Relaxed structures: Re(0001) on Si-ended La2SiO5(010) (X1 oxyorthosilicate structure)

The metal film is strained to fit the substrate, and the learned potential PET-MAD placed it. DFT then relaxed the substrate's upper half and the film's two nearest planes, with the rest of the film rigid.

The substrate's slab alone (16 La, 40 O and 8 Si atoms), relaxed in r2SCAN+rVV10:
64
Lattice="7.0313 0 0 -2.9526 8.806 0 0 0 34.0449" pbc="T T F"
O 0.144 1.628 5.527
O 2.552 3.244 5.532
La 0.231 4.058 5.5
O -1.67 5.213 5.527
La 2.354 1.111 5.811
O 1.194 8.275 6.487
La 3.935 4.529 7.015
O 1.504 5.578 7.096
La 5.957 1.136 7.429
O -0.82 3.433 7.473
Si 1.456 7.134 7.601
O 3.751 1.999 7.805
O 1.385 1.006 8.055
O 2.86 7.541 8.376
O 0.318 7.122 8.813
Si 2.566 1.809 8.922
La 0.106 4.657 9.191
O 4.874 5.478 9.228
O 2.184 3.332 9.354
La -1.948 7.829 9.542
O 6.316 0.836 10.131
O 2.873 0.88 10.206
La 1.556 7.848 10.911
O -1.085 3.371 11.02
La 3.622 4.504 10.999
O 1.389 5.478 11.103
Si 6.129 1.794 11.424
O 3.756 7.014 11.508
O -0.803 7.628 11.762
O 4.873 1.211 12.289
O 0.327 1.808 12.521
Si -2.057 7.032 12.609
O 2.737 3.406 12.946
La 0.471 4.35 12.977
O 5.164 5.467 13.023
La 2.561 1.004 13.056
O 1.094 7.897 13.859
O -2.345 7.958 13.886
La 6.091 1.167 14.703
O -0.768 3.549 14.776
La 3.973 4.194 14.817
O 1.836 5.488 14.814
O 1.428 1.227 15.206
Si 1.47 7.05 15.172
O 3.869 1.726 15.393
O 2.642 7.838 16.022
Si 2.507 1.7 16.305
O 0.277 6.893 16.305
La -1.99 7.525 16.281
O 4.854 5.231 16.797
O 2.46 3.217 16.881
La 0.273 4.441 16.915
O -0.345 1.969 17.07
O 2.379 0.584 17.51
O 2.036 5.598 18.441
La 1.659 7.945 18.45
O -2.672 8.008 18.465
La 3.776 4.278 18.614
Si -0.644 2.101 18.667
O -0.834 3.717 18.907
Si 1.483 0.193 18.97
O 5.03 1.357 19.087
O 0.752 1.575 19.453
O -0.296 8.275 19.747

The strained film alone (40 Re atoms), relaxed in r2SCAN+rVV10:
40
Lattice="7.0313 0 0 -2.9526 8.806 0 0 0 34.0449" pbc="T T F"
Re 5.765 0.441 21.956
Re 1.251 1.321 21.956
Re 3.768 2.202 21.956
Re -0.746 3.082 21.956
Re 1.772 3.963 21.956
Re 4.289 4.844 21.956
Re -0.225 5.724 21.956
Re 2.292 6.605 21.956
Re -2.222 7.485 21.956
Re 0.295 8.366 21.956
Re 4.256 0.735 24.096
Re -0.258 1.615 24.096
Re 2.26 2.496 24.096
Re 4.777 3.376 24.096
Re 0.263 4.257 24.096
Re 2.78 5.138 24.096
Re -1.734 6.018 24.096
Re 0.783 6.899 24.096
Re 3.301 7.779 24.096
Re -1.213 8.66 24.096
Re 5.766 0.439 26.434
Re 1.252 1.32 26.434
Re 3.769 2.2 26.434
Re -0.745 3.081 26.434
Re 1.772 3.962 26.434
Re 4.29 4.842 26.434
Re -0.224 5.723 26.434
Re 2.293 6.603 26.434
Re -2.221 7.484 26.434
Re 0.296 8.364 26.434
Re 4.261 0.733 28.659
Re -0.253 1.613 28.659
Re 2.264 2.494 28.659
Re 4.782 3.374 28.659
Re 0.268 4.255 28.659
Re 2.785 5.136 28.659
Re -1.729 6.016 28.659
Re 0.788 6.897 28.659
Re 3.305 7.777 28.659
Re -1.209 8.658 28.659
